Relaxed point defects in LiSiInTeSe3 (P1)

Each is one defect in a periodic cell, named by the atoms that it adds and removes. Nearby atoms may have rearranged, and its site needn't be the most stable one. Unless it was free, the lattice is the bulk crystal's, which may come from another functional.

One interstitial Si atom (In7Li7Se21Si8Te7, charge +3, atomic moments summing to 0.6 μB), loosely relaxed in r2SCAN+rVV10:
50
Lattice="-8.758 2.939 -5.4536 -0.3063 -0.0171 10.901 5.9544 11.5457 -0.0038" pbc="T T T"
Te -6.915 4.313 -3.851
Se -4.552 7.376 -3.939
In -2.992 5.742 -2.701
In -2.919 11.813 -2.419
Se -1.32 1.906 -1.166
Se -4.318 4.123 -1.166
Se -4.293 9.945 -1.245
Se -1.344 13.447 -1.207
Se -1.498 7.471 -1.132
Se 1.735 10.2 -1.103
Li -5.944 5.823 -0.006
Li 0.026 5.644 0.1
Si -2.81 3.04 0.162
Si -8.729 3.098 0.155
Si 3.129 8.738 0.172
Si -2.869 8.906 0.19
Li -0.048 11.752 0.155
Se 4.285 10.238 1.442
Se -7.569 4.517 1.512
Se -1.696 4.48 1.548
Se -1.655 10.297 1.505
Te -4.037 1.417 1.634
Te -4.062 7.196 1.57
Te 1.818 7.171 1.579
In -5.939 3.021 2.888
In -0.057 2.956 2.88
In -0.032 8.788 2.894
In -5.923 8.687 2.984
Se 1.399 4.73 4.208
Se -1.522 7.096 4.235
Se 1.506 10.445 4.235
Se -4.545 10.541 4.207
Se -1.4 12.763 4.247
Se -1.464 1.245 4.284
Se -4.516 4.752 4.25
Li -9.004 2.905 5.43
Li -3.107 2.914 5.437
Li -3.26 8.575 5.42
Li 2.994 8.766 5.442
Si -0.11 5.85 5.475
Si 0.143 11.709 5.524
Si -5.983 5.893 5.582
Se 1.314 7.276 6.784
Te -1.391 10.121 6.933
Se -4.813 1.609 6.964
Te -1.227 4.286 7.062
Te 4.758 10.075 7.085
In 2.976 11.842 8.211
Si 0.028 8.587 8.491
Se 1.307 4.099 9.703

One interstitial In atom (In8Li7Se21Si7Te7, charge +3), loosely relaxed in r2SCAN+rVV10:
50
Lattice="-8.758 2.939 -5.4536 -0.3063 -0.0171 10.901 5.9544 11.5457 -0.0038" pbc="T T T"
Se -4.32 7.41 -4.063
Te -6.857 4.422 -3.752
In -2.784 11.934 -2.608
In -2.904 5.936 -2.437
Li -5.724 8.647 -2.435
Se -1.529 7.806 -1.186
Se 1.654 10.051 -1.188
Se -1.366 1.974 -1.071
Se -4.33 4.234 -1.087
Se -4.28 10.242 -1.074
Se -1.378 13.515 -1.108
Li -0.176 5.814 -0.071
Li 0.033 0.093 0.123
Si 3.125 8.916 0.129
Li -0.019 11.642 0.113
Si -2.845 3.127 0.249
Si -8.772 3.198 0.163
Li -5.956 5.76 0.239
Si -2.868 8.908 0.285
Te 1.647 7.32 1.393
Se -1.697 4.581 1.593
Se 4.201 10.347 1.551
Se -1.733 10.378 1.611
Te -4.122 1.495 1.653
Se -7.701 4.544 1.663
Te -4.114 7.285 1.69
In -0.091 3.011 2.88
In -0.101 8.829 2.912
In -5.972 3.08 2.964
In -5.941 8.804 3.1
Se -1.519 1.322 4.303
Se -4.522 4.811 4.269
Se -1.458 7.098 4.299
Se 1.429 10.537 4.284
Se -4.499 10.622 4.289
Se -1.421 12.866 4.324
Se 1.349 4.59 4.47
Li -3.074 3.031 5.516
Li -3.014 8.839 5.466
Si -5.964 5.963 5.608
Si -0.054 5.954 5.654
Si 0 11.792 5.718
In 2.822 8.863 5.79
Se -4.765 1.719 6.977
Se 1.117 7.376 7.122
Te -1.254 4.403 7.199
Te -1.259 10.17 7.15
Te 4.714 10.273 7.275
In 2.728 11.897 8.536
Se 1.301 4.177 9.796

One interstitial In atom (In8Li7Se21Si7Te7, charge +1), relaxed in r2SCAN+rVV10:
50
Lattice="-8.758 2.939 -5.4536 -0.3063 -0.0171 10.901 5.9544 11.5457 -0.0038" pbc="T T T"
Se -4.502 7.401 -4.002
Te -6.904 4.31 -3.881
In -2.936 5.842 -2.673
In -2.664 11.695 -2.546
Se -4.225 10.006 -1.331
Se -1.333 1.948 -1.225
Se -4.325 4.168 -1.23
Se -1.299 13.448 -1.19
Se 1.849 10.278 -1.007
Se -1.69 7.393 -0.918
Li -5.95 5.844 0.017
Si -8.72 3.064 0.149
Si -2.843 3.063 0.106
Li -0.017 11.709 0.137
Li 0.032 5.644 0.165
Si -2.994 8.905 0.229
Si 3.259 8.889 0.223
Se -7.58 4.496 1.518
Se -1.731 4.456 1.54
Se -1.694 10.315 1.461
Te -4.053 1.46 1.611
Te 1.859 7.29 1.551
Se 4.433 10.278 1.579
Te -4.264 7.342 1.694
In -0.105 2.893 2.834
In -0.061 8.83 2.848
In -5.953 3.013 2.931
Se 1.396 4.613 4.073
Se -1.502 7.064 4.096
Se 1.425 10.588 4.104
Se -1.478 1.235 4.32
Se -4.494 4.725 4.269
Se -4.497 10.592 4.258
Se -1.463 12.823 4.28
Li 3.114 8.954 5.059
Si 0.051 5.956 5.33
Li -3.143 8.642 5.397
Li -3.034 2.958 5.514
Si 0.056 11.688 5.543
Si -5.959 5.905 5.569
Se 1.558 7.373 6.251
Se -4.789 1.597 6.922
Te -1.115 4.475 7.017
Te -1.211 9.999 6.972
Te 4.713 10.05 7.033
In 2.947 11.804 8.227
In 2.601 6 8.456
In 0.453 7.928 8.899
Se 1.307 4.083 9.732
Li -0.278 0.037 10.888

One interstitial In atom (In8Li7Se21Si7Te7, charge +2, atomic moments summing to 0.6 μB), relaxed in r2SCAN+rVV10:
50
Lattice="-8.758 2.939 -5.4536 -0.3063 -0.0171 10.901 5.9544 11.5457 -0.0038" pbc="T T T"
Se -4.322 7.407 -4.032
Te -6.869 4.441 -3.725
In -2.767 11.901 -2.589
In -2.856 5.921 -2.446
Li -5.689 8.642 -2.371
Se -1.374 7.652 -1.152
Se 1.666 10.046 -1.172
Se -1.409 1.961 -1.083
Se -4.334 4.267 -1.09
Se -4.098 10.103 -1.127
Se -1.364 13.501 -1.1
Li -0.084 5.757 0.031
Li 0.019 11.637 0.099
Li -0.042 0.179 0.197
Si -2.863 3.143 0.239
Si -8.773 3.157 0.192
Li -5.945 5.795 0.211
Si -2.733 8.837 0.24
Si 3.132 8.912 0.154
Te 1.681 7.339 1.479
Se -7.685 4.574 1.611
Se -1.7 4.57 1.61
Se -1.673 10.35 1.572
Se 4.202 10.335 1.592
Te -4.136 1.53 1.664
Te -4.086 7.293 1.656
In -0.11 3.009 2.923
In -6.023 3.103 2.968
In -5.94 8.83 3.04
In -0.065 8.889 2.985
Se 1.299 10.794 4.202
Se -1.515 1.285 4.314
Se -4.534 4.798 4.287
Se -1.44 7.123 4.327
Se -4.502 10.609 4.311
Se -1.572 13.028 4.372
Se 1.329 4.612 4.481
Li -3.128 2.98 5.49
Li -3.024 8.826 5.483
In 2.732 8.813 5.535
Si -5.96 5.967 5.625
Si -0.07 5.952 5.713
Si -0.092 11.905 5.673
Se -4.797 1.743 7.001
Te -1.305 4.325 7.143
Te -1.245 10.203 7.098
Se 1.038 7.348 7.196
Te 4.683 10.189 7.208
In 2.749 11.84 8.455
Se 1.332 4.184 9.787

Se in place of one Li atom (In7Li6Se22Si7Te7, charge +1), relaxed in r2SCAN+rVV10:
49
Lattice="-8.758 2.939 -5.4536 -0.3063 -0.0171 10.901 5.9544 11.5457 -0.0038" pbc="T T T"
Te -6.966 4.376 -3.975
Se -4.548 7.382 -3.939
In -2.822 5.963 -2.582
In -2.914 11.724 -2.585
Se -1.514 2.101 -1.295
Se -4.371 4.288 -1.263
Se -1.385 7.633 -1.199
Se 1.646 9.939 -1.165
Se -4.288 9.962 -1.199
Se -1.411 13.422 -1.243
Li -0.024 5.764 -0.021
Li -5.932 5.915 0.031
Li -0.015 11.583 -0.028
Si -8.767 3.074 0.105
Si -2.82 8.842 0.124
Si -2.981 3.142 0.151
Si 3.067 8.766 0.2
Se -7.606 4.554 1.408
Se -1.754 4.543 1.483
Se -1.64 10.275 1.472
Te -4.142 1.461 1.559
Te 1.764 7.122 1.566
Te -4.094 7.265 1.597
Se 4.08 10.185 1.633
In -6.006 3.088 2.832
In -0.227 3.028 2.932
In -0.031 8.773 2.875
Se -1.541 1.221 4.243
Se -4.509 4.711 4.236
Se 1.377 4.665 4.179
Se -1.491 7.082 4.247
Se 1.447 10.484 4.243
Se -1.326 12.779 4.249
Se -4.526 10.552 4.293
Se -8.667 3.367 5.002
Li -3.136 2.88 5.505
Si -0.011 5.929 5.529
Si -5.907 6.008 5.473
Li -3.133 8.712 5.494
Li 2.891 8.678 5.467
Si 0.083 11.618 5.677
Se 1.17 7.361 6.868
Se -4.76 1.56 7.005
Te -1.283 4.348 6.995
Te -1.296 10.095 7.084
Te 4.743 10.093 7.095
In 2.806 5.951 8.32
In 2.811 11.604 8.408
Se 1.359 4.159 9.62

Se in place of one Li atom (In7Li6Se22Si7Te7, charge +3), loosely relaxed in r2SCAN+rVV10:
49
Lattice="-8.758 2.939 -5.4536 -0.3063 -0.0171 10.901 5.9544 11.5457 -0.0038" pbc="T T T"
Te -7.03 4.311 -3.912
Se -4.72 7.249 -3.838
In -2.808 5.94 -2.554
In -2.722 11.668 -2.444
Se 1.67 9.992 -1.318
Se -1.498 2.04 -1.232
Se -4.359 4.256 -1.242
Se -1.357 7.632 -1.185
Se -4.264 9.983 -1.198
Se -1.344 13.489 -1.214
Si 3.149 8.827 -0.097
Li -5.972 5.921 -0.002
Li 0.042 11.598 -0.022
Si -8.761 3.097 0.133
Si -2.8 8.836 0.132
Si -2.977 3.133 0.171
Li 0.032 5.871 0.16
Se -1.63 10.307 1.445
Se 4.389 10.261 1.366
Se -1.776 4.536 1.519
Se -7.641 4.579 1.476
Te -4.104 1.41 1.592
Te -4.094 7.237 1.558
Te 2.102 7.475 1.717
In -5.965 3.102 2.776
In -0.084 8.847 2.917
In -0.245 3.046 2.971
Se 1.379 4.729 4.123
Se -4.546 4.76 4.204
Se -1.5 7.083 4.213
Se -4.489 10.479 4.153
Se -1.327 12.78 4.23
Se -1.537 1.198 4.251
Se 1.437 10.51 4.271
Se -9.013 2.955 5.32
Li -3.18 2.882 5.435
Si -6.002 5.959 5.446
Si -0.035 5.915 5.514
Li -3.239 8.614 5.531
Li 2.865 8.658 5.508
Si 0.086 11.651 5.694
Te -1.339 4.317 6.944
Se 1.125 7.341 6.873
Se -4.817 1.641 7.003
Te -1.286 10.059 7.034
Te 4.747 10.09 7.079
In 2.745 5.862 8.247
In 2.826 11.686 8.255
Se 1.266 4.216 9.702

Se in place of one Li atom (In7Li6Se22Si7Te7, charge -1), relaxed in r2SCAN+rVV10:
49
Lattice="-8.758 2.939 -5.4536 -0.3063 -0.0171 10.901 5.9544 11.5457 -0.0038" pbc="T T T"
Se -4.421 7.489 -4.11
Te -6.894 4.393 -4.044
In -2.901 6.006 -2.627
In -2.758 11.652 -2.588
Se -1.376 13.441 -1.274
Se -4.42 4.41 -1.217
Se -1.38 7.599 -1.206
Se 1.556 9.783 -1.193
Se -4.229 9.954 -1.211
Si -2.895 3.257 0.033
Li -0.049 5.7 -0.022
Li 0.041 11.596 -0.049
Se 4.671 11.809 0.039
Si -8.774 3.081 0.086
Li -5.998 5.926 0.12
Si 2.972 8.622 0.14
Si -2.778 8.828 0.127
Te -4.058 1.495 1.443
Se -7.631 4.498 1.48
Se -1.72 4.55 1.532
Se -1.605 10.285 1.458
Te 1.761 7.017 1.617
Te -4.068 7.275 1.61
Se 4.008 9.965 1.71
In -0.04 2.946 2.753
In 0.03 8.811 2.848
In -5.976 2.974 2.856
Se -1.476 1.289 4.213
Se -4.487 4.709 4.211
Se 1.381 4.659 4.214
Se -1.45 7.127 4.188
Se 1.492 10.491 4.219
Se -4.525 10.588 4.23
Se -1.369 12.911 4.406
Li 2.918 8.7 5.414
Li -3.069 8.764 5.353
Li -3.143 2.867 5.534
Si -5.898 5.971 5.5
Si 0.011 5.966 5.486
Si 0.11 11.703 5.603
Se 1.216 7.393 6.817
Te -1.296 4.428 6.957
Te 4.748 10.048 6.996
Te -1.238 10.068 6.966
Se 1.329 12.969 7.079
In 2.804 5.953 8.291
In 2.99 11.497 8.633
Se -1.719 2.373 9.424
Se 1.408 4.201 9.612

Se in place of one Li atom (In7Li6Se22Si7Te7, charge -3), loosely relaxed in r2SCAN+rVV10:
49
Lattice="-8.758 2.939 -5.4536 -0.3063 -0.0171 10.901 5.9544 11.5457 -0.0038" pbc="T T T"
Te -7.013 4.365 -4.094
Se -4.47 7.406 -4.06
In -2.909 5.935 -2.591
In -2.862 11.753 -2.474
Se -1.383 7.534 -1.206
Se -4.18 9.826 -1.172
Se 1.54 9.869 -1.205
Se -1.3 13.461 -1.232
Se -4.447 4.405 -1.125
Li -0.024 5.654 -0.115
Se 4.674 10.985 -0.106
Si -2.839 3.184 -0.023
Li 0.072 11.576 -0.027
Si -8.699 3.109 0.097
Li -5.995 5.995 0.174
Si -2.756 8.751 0.173
Si 3.245 9.163 0.24
Te 1.715 7.14 1.311
Te -3.857 1.365 1.415
Se -7.525 4.467 1.517
Se -1.691 4.541 1.459
Se -1.617 10.258 1.465
Te -4.084 7.276 1.711
Se 3.583 9.735 2.575
In -5.778 2.902 2.789
In 0.035 3.064 2.773
In 0.067 8.751 2.779
Se 1.457 4.756 4.214
Se -1.439 7.155 4.213
Se -1.361 1.421 4.271
Se -4.415 4.674 4.263
Se 1.29 10.507 4.331
Se -4.512 10.624 4.313
Se -1.409 13.039 4.263
Li 2.943 8.687 5.11
Li -3.132 8.772 5.396
Si -5.904 5.902 5.499
Si 0.055 6.04 5.503
Li -3.073 2.896 5.625
Si -0.055 11.833 5.604
Se 1.301 7.472 6.791
Te 4.652 10.085 6.826
Se -4.682 1.499 7.021
Te -1.183 4.466 7.008
Te -1.387 10.222 6.984
In 2.812 6.045 8.395
In 2.993 11.553 8.602
Se -1.785 2.385 9.299
Se 1.442 4.132 9.574

Se in place of one Li atom (In7Li6Se22Si7Te7, charge +2, atomic moments summing to 0.6 μB), relaxed in r2SCAN+rVV10:
49
Lattice="-8.758 2.939 -5.4536 -0.3063 -0.0171 10.901 5.9544 11.5457 -0.0038" pbc="T T T"
Te -6.962 4.366 -3.94
Se -4.576 7.354 -3.916
In -2.81 5.956 -2.571
In -2.841 11.704 -2.55
Se -4.372 4.285 -1.257
Se -1.509 2.075 -1.25
Se -1.378 7.651 -1.196
Se -4.291 9.983 -1.21
Se 1.654 9.96 -1.22
Se -1.39 13.449 -1.241
Li -0.022 5.808 0.05
Li -5.969 5.897 0.03
Li -0.007 11.594 -0.033
Si -8.769 3.075 0.119
Si 3.1 8.778 0.074
Si -2.824 8.854 0.121
Si -2.988 3.144 0.159
Se -1.771 4.542 1.506
Se -7.636 4.554 1.455
Se 4.203 10.201 1.512
Se -1.651 10.298 1.464
Te -4.131 1.437 1.567
Te 1.885 7.24 1.626
Te -4.105 7.262 1.571
In -5.987 3.084 2.81
In -0.237 3.037 2.95
In -0.072 8.798 2.879
Se -1.539 1.208 4.245
Se -4.521 4.726 4.225
Se 1.378 4.685 4.164
Se -1.496 7.072 4.227
Se -4.505 10.52 4.231
Se 1.436 10.482 4.242
Se -1.33 12.791 4.273
Se -8.742 3.252 5.123
Li -3.149 2.871 5.483
Si -0.021 5.922 5.526
Si -5.924 6.003 5.467
Li -3.158 8.667 5.487
Li 2.873 8.674 5.49
Si 0.097 11.618 5.688
Se 1.143 7.362 6.873
Se -4.772 1.579 7.008
Te -1.296 4.332 6.981
Te -1.283 10.062 7.066
Te 4.739 10.079 7.084
In 2.774 5.921 8.289
In 2.828 11.63 8.36
Se 1.324 4.183 9.662

Se in place of one Li atom (In7Li6Se22Si7Te7, charge -2, atomic moments summing to 0.6 μB), loosely relaxed in r2SCAN+rVV10:
49
Lattice="-8.758 2.939 -5.4536 -0.3063 -0.0171 10.901 5.9544 11.5457 -0.0038" pbc="T T T"
Te -7 4.347 -4.068
Se -4.465 7.42 -4.056
In -2.894 5.947 -2.602
In -2.768 11.66 -2.45
Se -4.408 4.361 -1.172
Se -1.4 7.574 -1.201
Se -4.222 9.874 -1.153
Se 1.508 9.879 -1.247
Se -1.319 13.439 -1.183
Li -0.005 5.723 -0.065
Si -2.827 3.162 -0.022
Se 4.602 11.043 -0.014
Li 0.059 11.578 0.03
Si -8.722 3.117 0.121
Li -5.974 5.962 0.111
Si 3.22 9.113 0.133
Si -2.785 8.767 0.183
Se -1.673 4.522 1.444
Te 1.784 7.205 1.356
Te -3.924 1.414 1.452
Se -7.534 4.5 1.506
Se -1.64 10.26 1.49
Te -4.088 7.25 1.693
Se 3.803 9.872 2.378
In -5.833 2.955 2.817
In 0.022 3.029 2.781
In 0.055 8.764 2.801
Se 1.449 4.748 4.192
Se -1.436 7.137 4.205
Se -1.397 12.968 4.247
Se -1.394 1.39 4.271
Se -4.439 4.702 4.255
Se 1.384 10.495 4.28
Se -4.5 10.624 4.258
Li 2.95 8.718 5.286
Li -3.129 8.76 5.385
Si -5.918 5.913 5.523
Si 0.049 6.009 5.501
Li -3.071 2.92 5.574
Si -0.01 11.782 5.555
Se 1.269 7.426 6.829
Te -1.318 10.159 6.95
Se -4.721 1.547 6.963
Te -1.204 4.442 7.003
Te 4.673 10.122 6.955
In 2.807 5.993 8.387
In 2.842 11.622 8.516
Se -1.756 2.273 9.33
Se 1.41 4.148 9.625

Se in place of one Si atom (In7Li7Se22Si6Te7, charge +2), loosely relaxed in r2SCAN+rVV10:
49
Lattice="-8.758 2.939 -5.4536 -0.3063 -0.0171 10.901 5.9544 11.5457 -0.0038" pbc="T T T"
Se -4.487 7.364 -3.78
Te -6.913 4.058 -3.395
In -2.893 11.668 -2.709
In -2.789 5.972 -2.347
Se -1.532 13.592 -1.389
Se -4.264 9.928 -1.302
Se 1.64 9.926 -1.263
Se -4.195 4.152 -1.174
Se -1.32 7.703 -1.146
Li -5.864 5.81 0.02
Li -0.019 5.855 0.009
Li 0.104 11.573 -0.037
Si 3.07 8.784 0.087
Si -2.81 8.888 0.128
Li 0 0.026 0.15
Si -2.744 2.999 0.15
Se -1.643 10.347 1.441
Se -1.594 4.448 1.496
Se -7.579 4.512 1.453
Se 4.207 10.233 1.454
Te -4.075 1.44 1.599
Te 1.832 7.176 1.566
Te -4.102 7.305 1.601
In -0.073 8.79 2.83
In -6.029 2.967 2.87
In -0.085 2.971 3.011
Se 1.361 10.563 4.135
Se 1.48 4.699 4.234
Se -1.488 6.997 4.2
Se -4.575 10.459 4.237
Se -4.565 4.738 4.298
Se -1.521 12.894 4.305
Se -1.621 1.408 4.417
Li 2.976 8.832 5.178
Li -3.166 8.627 5.443
Si 0.162 6.094 5.461
Si -0.043 11.674 5.549
Si -0.105 0.209 5.601
Li -3.336 2.856 5.594
Se -6.093 5.927 5.697
Se 1.288 7.634 6.656
Te 4.708 10.035 6.999
Te -1.301 10.054 6.992
Se 1.104 13.048 7.004
Te -0.994 4.519 7.176
In 2.699 6.051 8.127
In 2.836 11.611 8.342
Se 0.791 4.424 9.04
Se -1.64 1.78 9.697

Se in place of one In atom (In6Li7Se22Si7Te7, charge +3), relaxed in r2SCAN+rVV10:
49
Lattice="-8.758 2.939 -5.4536 -0.3063 -0.0171 10.901 5.9544 11.5457 -0.0038" pbc="T T T"
Li -8.656 2.944 -5.101
Se -4.677 7.829 -3.919
Te -6.696 4.506 -3.669
Se -2.982 6.154 -2.71
In -2.907 11.708 -2.624
Se -1.54 7.651 -1.466
Se 1.72 9.864 -1.278
Se -1.516 13.492 -1.31
Se -4.381 10.05 -1.22
Se -4.548 3.316 -0.605
Li -0.092 11.467 -0.396
Li -0.131 5.674 -0.222
Li -5.955 5.728 -0.017
Si 3.223 8.729 -0.004
Si -2.961 8.792 0.018
Si -2.507 2.865 0.232
Se -1.479 10.054 1.206
Te 1.861 7.02 1.324
Te -4.464 1.598 1.436
Se -1.623 4.453 1.537
Se -7.735 4.595 1.462
Te -4.083 7.142 1.495
Se 4.146 10.19 1.483
In -5.919 8.833 2.784
In 0.086 8.728 2.879
In 0.035 3.041 3.007
In -6.16 3.303 3.123
Se 1.417 10.684 4.05
Se -4.387 10.508 4.107
Se -1.453 7.093 4.224
Se -1.552 1.408 4.272
Se -1.517 12.97 4.348
Se 1.42 4.768 4.38
Se -4.493 4.921 4.351
Li -3.045 8.775 5.445
Li 2.806 8.843 5.429
Li -3.139 3.013 5.55
Si -0.11 0.16 5.554
Si 0.016 6.046 5.614
Si -5.989 6.138 5.623
Si 0.018 11.787 5.552
Se -4.712 1.587 6.955
Se 1.182 7.459 6.953
Te 4.741 10.017 7.002
Te -1.232 10.169 7.013
Te -1.408 4.56 7.212
In 2.871 11.591 8.31
Se 1.344 4.171 9.597
Se -1.511 1.678 9.744

Se in place of one In atom (In6Li7Se22Si7Te7, charge +1), relaxed in r2SCAN+rVV10:
49
Lattice="-8.758 2.939 -5.4536 -0.3063 -0.0171 10.901 5.9544 11.5457 -0.0038" pbc="T T T"
Li -2.798 14.451 -5.376
Se -4.576 7.512 -4.023
Te -6.903 4.407 -3.848
In -2.866 11.747 -2.586
Se -2.888 6.047 -2.532
Se -4.207 4.119 -1.27
Se -1.337 7.66 -1.252
Se -1.366 1.763 -1.199
Se 1.631 9.93 -1.207
Se -4.282 9.985 -1.237
Se -1.437 13.483 -1.235
Li 0.001 5.739 -0.05
Li -0.018 11.61 -0.062
Li -5.907 5.802 -0.035
Si -2.759 3.003 0.109
Si 3.1 8.778 0.107
Si -2.831 8.854 0.096
Se -1.666 4.497 1.447
Se -7.656 4.59 1.442
Se -1.625 10.257 1.432
Te -4.182 1.504 1.514
Te -4.068 7.223 1.533
Te 1.799 7.15 1.523
Se 4.205 10.231 1.492
In -5.946 8.824 2.841
In -0.063 3.034 2.888
In -6.024 3.115 2.876
In -0.023 8.771 2.885
Se -4.516 10.536 4.214
Se 1.422 10.501 4.218
Se -1.448 12.88 4.22
Se -1.532 1.367 4.271
Se 1.356 4.715 4.335
Se -4.527 4.773 4.257
Se -1.498 7.074 4.267
Li -3.17 2.954 5.531
Si -5.989 5.978 5.543
Li -3.107 8.745 5.459
Li 2.839 8.693 5.457
Si 0.002 11.72 5.548
Si -0.067 0.182 5.564
Si -0.022 5.998 5.618
Se -4.805 1.59 6.947
Se 1.165 7.408 6.958
Te -1.288 10.144 7.013
Te 4.682 10.088 7.017
Te -1.33 4.427 7.173
In 2.77 11.627 8.327
Se 1.34 4.15 9.615

Se in place of one In atom (In6Li7Se22Si7Te7, charge +2, atomic moments summing to 0.6 μB), relaxed in r2SCAN+rVV10:
49
Lattice="-8.758 2.939 -5.4536 -0.3063 -0.0171 10.901 5.9544 11.5457 -0.0038" pbc="T T T"
Li -8.667 2.928 -5.131
Se -4.595 7.699 -4.049
Te -6.716 4.454 -3.708
Se -2.745 6.251 -2.716
In -2.933 11.669 -2.655
Se -1.349 7.713 -1.296
Se -4.348 9.961 -1.265
Se -1.542 13.439 -1.3
Se 1.651 9.958 -1.248
Se -4.545 3.28 -0.607
Li -0.173 11.459 -0.252
Li -0.061 5.703 -0.138
Li -5.915 5.748 -0.036
Si -2.902 8.819 0.062
Si 3.102 8.776 0.052
Si -2.497 2.863 0.215
Te -4.431 1.548 1.438
Se -7.7 4.56 1.432
Te 1.761 7.147 1.435
Se -1.674 10.222 1.378
Se -1.634 4.446 1.536
Te -4.073 7.164 1.511
Se 4.143 10.222 1.495
In -5.935 8.828 2.809
In -0.019 8.793 2.832
In 0.067 3.045 2.976
In -6.155 3.239 3.086
Se 1.393 10.686 4.044
Se -1.446 7.08 4.235
Se -4.498 10.562 4.157
Se -1.531 1.434 4.268
Se -4.493 4.833 4.299
Se 1.456 4.771 4.33
Se -1.538 12.936 4.315
Li 2.816 8.78 5.341
Li -3.078 8.759 5.397
Si -0.118 0.151 5.542
Si 0.002 11.78 5.538
Li -3.098 3.04 5.579
Si 0.045 6.025 5.598
Si -5.946 6.074 5.598
Se -4.75 1.623 6.922
Se 1.214 7.46 6.921
Te 4.665 10.042 6.978
Te -1.247 10.148 6.978
Te -1.283 4.523 7.213
In 2.805 11.626 8.295
Se 1.356 4.14 9.609
Se -1.519 1.667 9.719

Te in place of one Li atom (In7Li6Se21Si7Te8, charge +1), relaxed in r2SCAN+rVV10:
49
Lattice="-8.758 2.939 -5.4536 -0.3063 -0.0171 10.901 5.9544 11.5457 -0.0038" pbc="T T T"
Se -4.521 7.419 -3.952
Te -6.929 4.381 -3.92
In -2.823 5.976 -2.59
In -2.932 11.706 -2.575
Se -1.599 2.157 -1.36
Se -4.402 4.342 -1.263
Se -1.384 7.625 -1.187
Se -4.29 9.948 -1.166
Se -1.437 13.413 -1.239
Se 1.629 9.949 -1.145
Li -0.023 5.743 -0.038
Li -5.911 5.991 -0.007
Li -0.035 11.594 -0.01
Si -8.762 3.113 0.097
Si -3.009 3.179 0.134
Si -2.812 8.825 0.145
Si 3.053 8.766 0.213
Se -7.572 4.618 1.329
Te -4.162 1.501 1.543
Se -1.749 4.548 1.471
Te 1.758 7.096 1.546
Se -1.637 10.262 1.489
Te -4.093 7.263 1.628
Se 4.019 10.167 1.701
In -6.02 3.153 2.822
In -0.22 3.034 2.921
In 0 8.764 2.877
Se -1.193 12.607 4.101
Se -1.55 1.234 4.236
Se 1.365 4.701 4.161
Se -4.503 4.705 4.266
Se -1.483 7.1 4.253
Se 1.523 10.396 4.289
Se -4.531 10.58 4.291
Te -8.69 3.219 4.882
Li -3.133 2.87 5.525
Si -0.012 5.944 5.538
Si -5.895 6.01 5.505
Li 2.929 8.633 5.548
Li -3.126 8.729 5.464
Si 0.118 11.549 5.666
Se 1.164 7.36 6.906
Se -4.803 1.557 6.976
Te -1.276 4.357 7
Te -1.31 10.08 7.089
Te 4.764 10.161 7.151
In 2.8 5.942 8.346
In 2.743 11.632 8.41
Se 1.364 4.132 9.634

Te in place of one Li atom (In7Li6Se21Si7Te8, charge +3), loosely relaxed in r2SCAN+rVV10:
49
Lattice="-8.758 2.939 -5.4536 -0.3063 -0.0171 10.901 5.9544 11.5457 -0.0038" pbc="T T T"
Te -7.029 4.306 -3.916
Se -4.667 7.301 -3.872
In -2.833 5.954 -2.549
In -2.697 11.684 -2.442
Se -1.591 2.128 -1.331
Se 1.63 9.992 -1.268
Se -4.42 4.317 -1.213
Se -1.366 7.637 -1.187
Se -4.256 10.015 -1.191
Se -1.352 13.503 -1.159
Si 3.109 8.804 -0.051
Li -6.004 5.957 0.049
Li 0.02 11.605 0.029
Li 0.032 5.865 0.134
Si -2.799 8.843 0.134
Si -8.771 3.116 0.178
Si -2.999 3.179 0.155
Se 4.417 10.272 1.331
Se -1.772 4.547 1.515
Se -1.64 10.298 1.475
Te -4.056 1.406 1.566
Se -7.65 4.576 1.552
Te -4.096 7.253 1.569
Te 2.035 7.376 1.68
In -5.874 3.117 2.753
In -0.046 8.828 2.905
In -0.242 3.035 2.956
Se 1.369 4.719 4.135
Se -1.19 12.653 4.089
Se -4.516 4.762 4.236
Se -1.495 7.1 4.211
Se -4.516 10.497 4.161
Se -1.541 1.204 4.282
Se 1.528 10.428 4.298
Te -3.05 14.447 5.03
Li -3.159 2.893 5.466
Si -0.043 5.926 5.514
Si -5.983 5.962 5.482
Li -3.22 8.636 5.5
Li 2.87 8.599 5.567
Si 0.139 11.593 5.661
Se 1.116 7.328 6.903
Se -4.863 1.65 6.959
Te -1.334 4.343 6.962
Te -1.279 10.059 7.026
Te 4.717 10.127 7.156
In 2.732 5.846 8.278
In 2.719 11.711 8.274
Se 1.268 4.173 9.708

Te in place of one Li atom (In7Li6Se21Si7Te8, charge -1), loosely relaxed in r2SCAN+rVV10:
49
Lattice="-8.758 2.939 -5.4536 -0.3063 -0.0171 10.901 5.9544 11.5457 -0.0038" pbc="T T T"
Se -4.384 7.529 -4.122
Te -6.788 4.443 -3.975
In -2.904 6.018 -2.623
In -2.74 11.612 -2.533
Se -1.375 13.446 -1.267
Se -4.432 4.442 -1.192
Se -1.374 7.592 -1.193
Se 1.524 9.752 -1.165
Se -4.231 9.922 -1.186
Si -2.895 3.283 0.037
Li -0.057 5.673 -0.034
Li 0.036 11.601 -0.028
Si -8.78 3.086 0.094
Li -6.018 5.94 0.142
Si 2.946 8.579 0.148
Si -2.774 8.806 0.15
Te 4.799 11.815 0.113
Te -4.045 1.496 1.441
Se -7.656 4.512 1.49
Se -1.71 4.554 1.549
Se -1.617 10.285 1.471
Te 1.729 6.981 1.62
Te -4.064 7.258 1.636
Se 3.955 9.856 1.806
In -0.032 2.946 2.76
In -5.971 2.984 2.84
In 0.041 8.821 2.841
Se -1.475 1.292 4.215
Se -4.468 4.706 4.218
Se 1.385 4.665 4.223
Se -1.442 7.151 4.182
Se 1.501 10.496 4.227
Se -4.525 10.602 4.232
Se -1.345 12.915 4.416
Li -3.045 8.793 5.342
Li 2.926 8.701 5.406
Si -5.853 6.003 5.493
Si 0.016 5.99 5.476
Li -3.134 2.87 5.55
Si 0.118 11.697 5.615
Se 1.235 7.403 6.812
Te -1.288 4.459 6.946
Te -1.226 10.064 6.982
Te 4.733 10.051 6.992
Se 1.324 12.98 7.094
In 2.813 5.956 8.288
In 2.948 11.486 8.632
Se -1.742 2.473 9.378
Se 1.424 4.198 9.609
